Relaxed structures: amorphous Al80Ta20 oxide

A learned potential made each cell by melting and quenching, and DFT then relaxed it at 0 K.

A cell of the glass, with its volume free (Al29O61Ta7), relaxed in r2SCAN+rVV10:
97
Lattice="10.4374 0 0 0 10.4374 0 0 0 10.4374" pbc="T T T"
O 2.147 9.019 0.099
O 7.14 0.793 0.241
Al 5.655 10.291 0.172
O 5.95 8.639 0.477
Ta 0.139 8.215 0.561
O 1.966 3.541 0.699
O 5.208 5.859 0.665
O 1.091 6.662 1.002
Ta 0.329 2.414 1.117
O 4.26 0.466 1.159
O 1.536 1.019 1.201
O 10.14 4.382 1.2
Al 6.152 7.236 1.362
Al 2.596 10.058 1.426
Al 1.45 5.061 1.531
O 4.513 3.107 1.663
O 7.455 3.085 1.743
Al 8.419 4.63 1.654
O 7.427 6.127 1.819
O 8.972 8.205 1.774
Al 4.835 4.791 2.065
O 3.212 5.348 2.293
O 8.568 0.522 2.36
O 0.696 9.176 2.388
Al 4.457 1.58 2.559
O 3.13 9.01 2.772
Al 7.548 1.846 2.944
O 10.222 2.362 2.87
O 5.658 7.379 3.095
Ta 9.148 9.441 3.174
O 1.081 5.091 3.329
O 5.98 1.064 3.361
O 8.631 4.98 3.468
O 5.735 4.816 3.628
Al 7.083 6.071 3.619
O 3.157 1.637 3.652
Al 1.62 8.418 3.736
Al 4.25 8.123 3.803
Al 2.659 5.457 3.94
Al 10.093 5.691 4.002
O 10.228 7.529 4.201
O 7.57 9.259 4.188
O 2.816 7.141 4.358
Al 9.931 2.036 4.605
O 8.097 2.323 4.554
O 10.01 0.242 4.667
Al 6.227 10.265 4.674
Al 2.606 2.568 4.981
O 3.367 4.216 4.984
O 4.641 9.482 4.954
O 0.903 3.02 5.178
O 7.656 6.751 5.163
O 1.796 9.469 5.173
Al 5.071 4.649 5.311
O 10.224 5.558 5.789
Al 9.284 7.195 5.824
Al 3.242 10.098 5.929
O 5.196 6.202 6.006
O 5.885 3.355 6.117
Al 0.37 10.012 6.099
O 6.688 0.63 6.166
O 3.058 1.406 6.293
O 9.484 2.268 6.487
Ta 7.479 2.505 6.545
O 9.891 8.644 6.589
Al 6.626 6.891 6.742
Ta 10.341 3.951 6.963
O 6.185 8.583 7.149
O 8.231 4.204 7.315
O 8.419 6.997 7.424
O 0.853 0.379 7.523
O 3.208 9.26 7.517
Al 2.035 1.588 7.781
O 1.389 3.219 7.769
Al 6.824 10.302 7.771
Al 4.778 8.726 8.162
O 7.463 1.664 8.278
Al 9.421 8.33 8.32
O 10.171 5.073 8.526
O 6.383 6.063 8.48
O 8.3 9.705 8.504
Ta 8.386 5.617 8.924
O 0.656 7.943 8.874
Al 2.329 8.407 8.907
O 5.386 10.229 8.854
O 3.91 7.422 8.986
O 3.047 1.614 9.189
O 3.721 4.585 9.188
Al 4.823 5.933 9.365
Al 8.686 0.437 9.808
O 5.603 2.777 9.842
O 8.999 7.182 9.858
Ta 3.791 3.005 10.145
O 7.859 4.359 10.204
O 9.318 2.058 10.285
O 9.97 9.87 10.339
Al 7.296 2.603 10.37

A cell of the glass, with its volume free (Al30O65Ta8), relaxed in r2SCAN+rVV10:
103
Lattice="10.57 0 0 0 10.57 0 0 0 10.57" pbc="T T T"
O 2.3 2.864 0.092
O 5.222 6.907 0.14
O 3.053 8.82 0.437
O 6.639 1.794 0.532
O 8.952 6.725 0.503
O 1.456 0.63 0.747
O 0.597 5.051 0.717
O 4.081 1.073 0.769
Al 4.73 5.254 0.855
Ta 1.289 9.263 0.948
O 8.599 3.87 1.117
Al 4.47 8.181 1.185
Ta 7.612 8.157 1.244
O 5.803 9.318 1.242
Al 5.635 0.51 1.372
O 2.984 5.3 1.402
O 8.239 9.866 1.483
Al 2.635 1.894 1.685
O 6.076 4.497 1.651
Al 10.181 6.596 1.873
Ta 7.501 2.689 2.028
O 1.207 7.491 1.998
Al 1.475 4.724 2.396
O 1.195 2.936 2.47
O 6.47 7.087 2.495
O 8.867 1.565 2.553
O 9.018 7.789 2.614
O 3.728 3.071 2.725
O 0.364 9.895 2.66
Al 9.26 10.443 2.79
O 6.113 1.152 2.925
O 3.995 7.721 2.855
O 2.746 0.587 3.082
Al 6.716 5.261 3.15
O 0.043 5.497 3.212
Al 2.346 7.282 3.352
O 7.118 3.536 3.736
O 2.438 5.613 3.987
O 8.104 5.863 4.009
Al 0.532 2.663 4.085
O 5.163 5.416 4.106
Al 5.239 7.251 4.116
Ta 1.602 10.37 4.239
Al 8.357 7.668 4.289
O 8.722 9.678 4.318
Ta 3.935 3.821 4.368
O 0.071 0.983 4.541
O 9.657 3.492 4.466
O 1.852 8.532 4.473
Al 5.887 1.119 4.682
O 1.985 3.367 4.89
Al 9.552 5.286 4.93
O 6.717 7.952 4.919
O 4.966 2.551 5.179
Al 8.119 3.133 5.195
O 7.569 1.447 5.314
O 9.7 7.151 5.326
O 5.345 10.351 5.551
Al 1.846 5.096 5.667
O 4.4 7.747 5.67
Ta 8.963 0.135 5.96
O 2.278 0.492 5.957
Al 5.829 8.847 6.172
O 8.282 4.493 6.28
O 0.232 4.93 6.311
O 3.431 4.596 6.352
O 1.798 6.786 6.496
Al 0.239 7.749 6.503
O 0.11 9.55 6.499
O 9.541 1.661 6.886
Al 3.36 7.43 7.04
O 7.8 9.688 6.98
O 5.997 4.453 7.422
Ta 1.666 10.397 7.579
O 2.603 8.841 7.842
Al 7.743 4.57 7.941
O 5.818 8.52 7.937
Ta 4.343 4.321 8.027
Al 0.323 5.468 7.999
O 4.314 6.389 8.13
O 10.171 7.156 8.061
O 0.278 0.54 8.732
Al 9.31 1.683 8.654
O 7.852 2.969 8.702
O 1.798 4.904 8.734
O 7.289 6.157 8.69
Al 7.018 9.721 8.699
O 2.65 1.021 8.773
O 4.986 2.528 8.756
Al 5.773 7.064 8.945
O 9.456 5.031 9
O 8.04 0.561 9.11
O 5.636 0.209 9.262
Al 6.677 1.781 9.289
Al 8.828 6.922 9.285
Al 4.181 1.161 9.575
O 10.317 2.628 9.801
O 7.624 8.367 9.784
Al 1.227 1.638 9.896
O 4.13 4.604 9.925
O 0.138 8.755 10.296
Al 2.287 4.617 10.398
Al 9.829 4.144 10.514

A cell of the glass, with its volume free (Al29O61Ta7), relaxed in r2SCAN+rVV10:
97
Lattice="10.1875 0 0 0 10.1875 0 0 0 10.1875" pbc="T T T"
O 0.648 8.316 0.188
O 0.002 4.932 0.419
Al 4.665 7.923 0.416
O 5.094 3.622 0.534
O 8.219 8.137 0.518
O 1.904 0.28 0.89
O 9.346 0.533 0.853
Al 6.031 5.071 0.861
O 8.441 3.319 0.999
O 2.508 5.01 1.2
O 4.841 6.365 1.157
O 0.945 2.622 1.328
Al 4.989 0.647 1.406
O 6.42 1.57 1.807
O 4.91 9.101 1.788
Ta 1.228 8.86 1.88
Ta 8.246 1.604 2.036
O 3.89 1.852 2.036
Al 9.705 4.317 2.1
O 2.398 7.522 2.138
Al 8.444 7.541 2.124
Al 2.148 1.594 2.276
Al 3.412 6.046 2.303
O 6.27 4.578 2.539
O 8.681 5.817 2.479
Al 4.913 3.31 2.615
O 9.765 8.535 2.943
O 6.963 7.47 3.115
O 1.964 10.169 3.237
O 8.921 2.989 3.282
O 3.641 4.564 3.353
O 0.713 4.798 3.405
Al 5.404 8.287 3.38
O 8.072 0.357 3.454
Al 7.218 5.637 3.615
O 4.233 6.999 3.713
O 2.125 2.281 3.976
O 5.412 2.673 4.212
Al 2.118 4.009 4.383
Al 9.314 9.684 4.424
O -0.001 1.084 4.567
O 5.393 9.409 4.692
Al 9.467 2.642 4.895
Al 10.089 5.399 4.919
O 8.319 5.001 4.962
O 6.045 5.827 5.01
Ta 1.845 0.54 5.125
O 2.121 6.14 5.16
Ta 4.14 5.814 5.305
O 2.792 8.915 5.493
O 0.54 9.22 5.454
O 0.524 3.826 5.613
O 3.485 3.991 5.734
O 8.162 9.096 5.7
O 9.937 6.897 5.806
Al 6.621 9.917 5.787
O 3.723 1.035 5.92
Al 1.438 7.695 5.894
Ta 5.093 2.633 6.023
O 6.628 1.398 6.439
Al 7.204 5.263 6.427
O 8.966 2.278 6.518
Al 4.065 9.499 6.502
Al 8.679 7.734 6.736
O 1.495 1.724 6.774
O 5.941 4.091 6.761
O 4.176 6.809 6.888
O 5.647 9.406 7.208
Al 0.289 2.955 7.277
O 7.227 6.843 7.253
O 8.397 4.677 7.636
O 1.673 7.612 7.666
Al 2.868 1.5 7.911
Al 7.991 1.666 7.86
O 4.385 2.392 7.986
O 3.069 9.94 8.029
Al 3.066 6.694 8.263
O 0.5 4.337 8.381
O 9.014 7.977 8.417
O 7.814 0.096 8.715
O 2.961 5.067 8.79
Al 6.141 9.753 8.834
O 9.565 2.279 8.893
O 7.109 2.794 8.926
Al 1.809 8.932 8.916
O 0.49 10.171 8.861
Al 7.532 7.188 9.145
O 2.081 2.301 9.309
Ta 8.797 4.123 9.344
Al 5.441 2.543 9.389
O 6 8.131 9.489
O 3.248 7.887 9.597
Al 9.247 9.285 9.634
O 5.25 0.741 9.836
Ta 1.771 4.183 9.945
O 7.326 5.56 9.933
Al 0.645 1.337 10.08

A cell of the glass, with its volume free (Al29O61Ta7), relaxed in r2SCAN+rVV10:
97
Lattice="10.3247 0 0 0 10.3247 0 0 0 10.3247" pbc="T T T"
O 0.392 5.194 0.003
Al 10.25 2.025 0.097
Al 0.949 9.595 0.111
O 3.394 1.618 0.17
O 0.635 7.881 0.421
O 3.188 4.658 0.537
O 5.597 3.251 0.747
O 3.741 7.762 0.999
Al 5.145 1.509 1.068
O 1.095 2.76 1.216
Al 7.617 7.072 1.243
O 5.17 9.904 1.161
Al 1.66 4.487 1.378
O 1.704 10.199 1.573
Al 2.381 1.534 1.767
O 6.085 6.541 1.94
Al 0.247 7.191 2.007
Ta 4.991 8.265 2.25
O 8.938 6.594 2.344
O 1.286 5.882 2.42
O 6.692 1.503 2.475
O 4.023 1.717 2.478
O 7.048 8.83 2.455
O 9.441 0.381 2.864
O 7.696 4.376 3.132
Al 0.819 10.132 3.14
O 2.556 4.054 3.151
Ta 7.718 0.063 3.287
O 0.318 8.388 3.252
Al 6.081 5.524 3.449
O 1.595 1.452 3.479
Al 6.907 2.898 3.596
Al 3.853 3.016 3.577
O 5.383 3.845 3.715
O 4.106 9.064 3.676
O 4.609 6.542 3.857
Al 8.672 5.598 3.965
Al 1.801 5.332 4.11
O 7.208 6.514 4.467
O 0.036 5.232 4.619
O 7.541 1.696 4.837
O 2.072 7.008 4.793
O 1.443 9.764 4.819
Al 0.661 8.136 5.033
O 7.75 9.534 4.991
Al 2.117 1.058 5.102
O 3.557 2.158 5.14
Ta 3.912 7.688 5.182
O 9.317 7.606 5.699
O 8.259 4.594 5.758
O 5.713 8.251 5.848
O 2.535 4.584 5.896
Al 7.413 7.623 5.871
O 0.096 2.792 6.251
O 5.661 3.997 6.34
Ta 7.732 0.568 6.478
Ta 10.034 4.562 6.475
O 3.576 9.358 6.469
Ta 3.98 3.352 6.654
O 3.918 6.692 6.756
O 9.65 0.018 6.857
O 1.734 0.963 6.864
O 1.011 8.327 6.888
O 5.991 0.507 7.049
Al 7.135 4.679 7.228
Al 9.586 8.559 7.227
Al 5.187 9.293 7.173
Al 2.075 9.592 7.306
O 7.146 6.463 7.374
O 7.731 8.888 7.431
Al 0.061 1.532 7.478
Al 2.602 5.787 7.451
O 0.843 5.618 7.653
O 8.354 1.807 7.869
O 3.894 1.967 7.894
O 8.887 4.513 8.084
O 3.527 4.447 8.24
O 9.559 7.506 8.642
O 6.446 3.79 8.701
Al 7.788 7.267 8.839
O 0.91 2.192 8.913
O 2.475 6.954 8.91
O 4.965 8.85 8.876
Al 2.584 1.432 8.958
O 2.073 9.959 9.045
Al 7.362 2.392 9.304
Al 0.726 6.688 9.306
O 5.205 6.178 9.644
Al 3.998 7.465 9.608
O 6.425 1.044 9.933
Ta 4.724 4.405 9.873
Al 9.088 4.683 9.852
Al 6.132 9.652 10.01
O 9.919 0.336 10.249
O 7.993 5.993 10.173
O 7.253 8.317 10.229
O 8.753 2.996 10.312

A cell of the glass, with its volume free (Al29O61Ta7), relaxed in r2SCAN+rVV10:
97
Lattice="10.34 0 0 0 10.34 0 0 0 10.34" pbc="T T T"
Al 6.663 4.909 0.037
O 2.01 8.134 0.24
O 0.387 0.838 0.301
Al 3.565 4.005 0.292
O 2.091 3.038 0.647
Al 2.175 1.218 0.777
Al 0.488 3.861 0.835
O 5.254 4.128 0.877
O 0.485 5.589 1.121
Al 5.728 8.372 1.133
Ta 3.085 6.892 1.21
O 7.247 7.402 1.557
Al 5.463 0.933 1.67
O 7.36 4.883 1.713
O 3.735 1.341 1.816
Al 10.149 1.082 1.95
O 3.178 5.125 1.986
O 10.31 2.834 2.237
O 6.628 2.066 2.43
O 4.574 7.488 2.35
O 5.768 9.689 2.374
O 1.419 0.395 2.505
Al 6.012 3.781 2.478
O 8.747 0.445 2.653
O 1.702 7.46 2.715
Al 0.503 6.125 2.777
Ta 7.432 6.339 3.192
Al 1.761 9.113 3.338
O 3.416 9.601 3.442
Al 3.09 1.053 3.466
O 4.573 3.349 3.467
Al 2.988 4.248 3.527
O 9.239 6.427 3.482
O 1.199 4.805 3.651
Al 4.94 8.655 3.804
O 2.164 2.575 3.94
Ta 7.816 1.365 4.046
Al 0.413 3.254 4.022
O 6.511 4.82 4.01
O 6.62 7.742 4.219
O 9.153 2.549 4.516
O 0.89 9.239 4.825
O 3.731 4.988 4.998
O 6.276 2.118 5.098
Al 5.318 3.843 5.124
O 7.97 10.207 5.14
O 3.567 1.055 5.177
O 4.05 7.825 5.19
O 5.564 9.804 5.586
O 1.443 6.669 5.705
O 0.95 3.398 5.811
Al 3.2 6.429 5.756
Al 2.597 2.403 5.869
Al 5.117 1.21 6.188
O 9.203 8.28 6.323
Ta 7.282 8.781 6.295
Ta 0.718 8.229 6.386
O 4.263 2.971 6.507
Al 4.21 9.028 6.55
O 6.337 4.275 6.687
O 7.412 6.785 6.675
O 2.48 8.922 7.054
O 1.712 1.632 7.257
O 9.176 4.388 7.256
O 4.044 0.293 7.536
O 3.473 6.361 7.528
O 5.452 8.193 7.536
Ta 0.316 3.14 7.589
Ta 7.595 5.319 7.704
O 7.646 9.74 7.821
O 5.989 1.58 7.941
Al 2.224 0.108 7.996
Al 5.458 3.391 8.013
O 9.499 1.638 8.099
O 1.631 4.195 8.304
O 0.797 6.992 8.297
O 0.594 9.648 8.353
Al 2.089 5.827 8.483
Al 4.805 6.945 8.599
O 5.707 5.442 8.829
Al 4.361 1.27 9.035
Al 6.772 0.127 9.196
O 4.165 3.033 9.192
O 7.159 3.618 9.163
Al 9.664 0.174 9.332
Al 8.494 2.512 9.353
O 7.93 6.153 9.536
Al 0.678 8.22 9.509
O 2.814 0.575 9.625
O 9.864 3.478 9.767
O 8.14 0.931 10.007
O 3.012 5.619 9.976
O 9.455 8.715 10.106
O 6.733 8.88 10.05
O 5.472 0.715 10.274
O 4.588 7.539 10.287
Al 8.034 7.746 10.313
